Relaxed structures: R-3m CuCrO2(1-102) on C2/m Ga2O3(100)

1 cell of CuCrO2(1-102) on 1 of Ga2O3(100), with [11-20] along [010]; the film is strained by +2.4% and −2.6% in the plane and +0.7% along its normal. The learned potential PET-MAD placed the film on the substrate, for up to three pairs of terminations. DFT then relaxed up to 6 Å on each side of the interface, with the rest of the substrate held and the rest of the film rigid, and the same atoms of each slab alone.

The strained slab of R-3m CuCrO2(1-102) alone (8 Cr, 8 Cu and 16 O atoms), relaxed in r2SCAN+rVV10:
32
Lattice="3.0397 0 0 0 5.807 0 0 0 32" pbc="T T F"
O 1.521 1.479 6.943
Cr 0.001 0.434 7.489
Cu 1.52 3.19 7.527
O 1.519 4.967 7.939
O 0 0.801 9.368
Cu 0 2.554 9.862
Cr 1.52 5.431 9.873
O 0 4.279 10.425
O 1.52 0.155 11.789
Cu 1.521 1.89 12.336
Cr 0.001 4.793 12.338
O 1.52 3.643 12.862
O 0.001 5.264 14.261
Cu 0.001 1.211 14.785
Cr 1.52 4.114 14.787
O 0 2.965 15.312
O 1.521 4.585 16.711
Cu 1.521 0.533 17.235
Cr 0.001 3.436 17.237
O 1.52 2.286 17.761
O 0.001 3.907 19.16
Cr 1.52 2.757 19.686
Cu 0.001 5.661 19.684
O 0 1.607 20.21
O 1.52 3.258 21.587
Cu 1.523 5.004 22.098
Cr 0 2.125 22.157
O 1.521 0.939 22.637
O 3.039 2.566 24.107
Cr 1.524 1.233 24.544
Cu 0.003 4.356 24.549
O 0.005 0.282 25.172
